Relaxed crystal structures

Ti2VIr (Fm-3m), relaxed in PBE:
{"group": "Fm-3m", "cell": {"a": 6.22}, "sites": [["Ir", "4a", 0, 0, 0], ["V", "4b", 0.5, 0.5, 0.5], ["Ti", "8c", 0.25, 0.25, 0.25]]}

Sc4Ti4V3Ir5 (P-43m), relaxed in PBE:
{"group": "P-43m", "cell": {"a": 6.376}, "sites": [["Ir", "1a", 0, 0, 0], ["Ir", "3c", 0, 0.5, 0.5], ["Ir", "1b", 0.5, 0.5, 0.5], ["V", "3d", 0.5, 0, 0], ["Ti", "4e", 0.2503, 0.2503, 0.2503], ["Sc", "4e", 0.7484, 0.7484, 0.7484]]}

Ti3V2Ir2Si (P-4m2), relaxed in PBE:
{"group": "P-4m2", "cell": {"a": 4.349, "c": 6.141}, "sites": [["Si", "1a", 0, 0, 0], ["Ti", "1b", 0.5, 0.5, 0], ["Ti", "1c", 0.5, 0.5, 0.5], ["Ti", "1d", 0, 0, 0.5], ["Ir", "2g", 0, 0.5, 0.2443], ["V", "2g", 0, 0.5, 0.7504]]}

Ti3V2Ir2Ge (P-4m2), relaxed in PBE:
{"group": "P-4m2", "cell": {"a": 4.384, "c": 6.179}, "sites": [["Ge", "1a", 0, 0, 0], ["Ti", "1b", 0.5, 0.5, 0], ["Ti", "1c", 0.5, 0.5, 0.5], ["Ti", "1d", 0, 0, 0.5], ["Ir", "2g", 0, 0.5, 0.2521], ["V", "2g", 0, 0.5, 0.7486]]}

Ti2V3Ir2Al (P-4m2), relaxed in PBE:
{"group": "P-4m2", "cell": {"a": 4.336, "c": 6.164}, "sites": [["Al", "1a", 0, 0, 0], ["Ti", "1b", 0.5, 0.5, 0], ["V", "1c", 0.5, 0.5, 0.5], ["Ti", "1d", 0, 0, 0.5], ["Ir", "2g", 0, 0.5, 0.2501], ["V", "2g", 0, 0.5, 0.7389]]}
